Relaxed crystal structures

AgBiO2 (C2/c), relaxed in HSE06:
{"group": "C2/c", "cell": {"a": 7.731, "b": 9.689, "c": 5.78, "beta": 122.8}, "sites": [["Bi", "4e", 0, 0.0957, 0.25], ["Ag", "4e", 0, 0.5454, 0.25], ["O", "8f", 0.1843, 0.0426, 0.0647]]}

LiBiO2 (C2/c), relaxed in HSE06:
{"group": "C2/c", "cell": {"a": 7.029, "b": 10.479, "c": 5.404, "beta": 130.06}, "sites": [["Bi", "4e", 0, 0.0945, 0.25], ["Li", "4e", 0, 0.5318, 0.25], ["O", "8f", 0.2384, -0.0312, 0.2679]]}

AgGaO2 (I-42d), relaxed in HSE06:
{"group": "I-42d", "cell": {"a": 5.112, "c": 8.384}, "sites": [["Ag", "4a", 0, 0, 0], ["Ga", "4b", 0, 0, 0.5], ["O", "8d", 0.3395, 0.25, 0.125]]}

KAgO2 (Cmcm), relaxed in PBE:
{"group": "Cmcm", "cell": {"a": 4.435, "b": 12.149, "c": 5.976}, "sites": [["Ag", "4c", 0, 0.003, 0.25], ["K", "4c", 0, 0.2949, 0.25], ["O", "8f", 0, 0.1118, -0.0062]]}

AgAuO2 (P21/c), relaxed in HSE06:
{"group": "P2_1/c", "cell": {"a": 5.719, "b": 3.899, "c": 5.469, "beta": 104.22}, "sites": [["Ag", "2a", 0, 0, 0], ["Au", "2d", 0.5, 0, 0.5], ["O", "4e", 0.3097, 0.2742, 0.2135]]}

AgBiO2 (P21/m), relaxed in HSE06:
{"group": "P2_1/m", "cell": {"a": 6.912, "b": 3.536, "c": 6.684, "beta": 114.79}, "sites": [["Bi", "2e", 0.2547, 0.25, -0.038], ["Ag", "2e", 0.6811, 0.25, 0.5188], ["O", "2e", 0.5821, 0.25, 0.1799], ["O", "2e", 0.7901, 0.25, 0.858]]}

BiCuO2 (P21/m), relaxed in PBE:
{"group": "P2_1/m", "cell": {"a": 6.764, "b": 3.642, "c": 6.165, "beta": 116.07}, "sites": [["Bi", "2e", 0.2396, 0.25, -0.0616], ["Cu", "2e", 0.6682, 0.25, 0.5264], ["O", "2e", 0.5876, 0.25, 0.2004], ["O", "2e", 0.8011, 0.25, 0.858]]}

LiAuO2 (C2/m), relaxed in r2SCAN:
{"group": "C2/m", "cell": {"a": 5.962, "b": 2.983, "c": 6.035, "beta": 122.89}, "sites": [["Au", "2a", 0, 0, 0], ["Li", "2d", 0, 0.5, 0.5], ["O", "4i", 0.3431, 0, 0.7318]]}

LiAuO2 (Pmna), relaxed in HSE06:
{"group": "Pmna", "cell": {"a": 5.299, "b": 4.399, "c": 4.069}, "sites": [["Au", "2a", 0, 0, 0], ["Li", "2c", 0.5, 0.5, 0], ["O", "4g", 0.25, 0.2428, 0.25]]}

LiAgO2 (Pmna), relaxed in HSE06:
{"group": "Pmna", "cell": {"a": 5.321, "b": 4.666, "c": 3.717}, "sites": [["Ag", "2a", 0, 0, 0], ["Li", "2c", 0.5, 0.5, 0], ["O", "4g", 0.25, 0.2421, 0.25]]}

BaPdO2 (Cmcm), relaxed in HSE06:
{"group": "Cmcm", "cell": {"a": 3.988, "b": 17.103, "c": 4.045}, "sites": [["Ba", "4c", 0, 0.3339, 0.25], ["Pd", "4c", 0, 0.0647, 0.25], ["O", "4c", 0, 0.1816, 0.25], ["O", "4c", 0, 0.9461, 0.25]]}

SrPdO2 (Cmcm), relaxed in r2SCAN:
{"group": "Cmcm", "cell": {"a": 3.612, "b": 16.751, "c": 4.015}, "sites": [["Sr", "4c", 0, 0.3313, 0.25], ["Pd", "4c", 0, 0.0658, 0.25], ["O", "4c", 0, 0.1854, 0.25], ["O", "4c", 0, 0.9434, 0.25]]}

KTaO2 (P63/mmc), relaxed in HSE06:
{"group": "P6_3/mmc", "cell": {"a": 2.989, "c": 12.918}, "sites": [["K", "2a", 0, 0, 0], ["Ta", "2d", "2/3", "1/3", 0.25], ["O", "4f", "1/3", "2/3", 0.1506]]}

NaTaO2 (P-6m2), relaxed in HSE06:
{"group": "P-6m2", "cell": {"a": 2.934, "c": 5.836}, "sites": [["Ta", "1a", 0, 0, 0], ["Na", "1f", "2/3", "1/3", 0.5], ["O", "2h", "1/3", "2/3", 0.224]]}
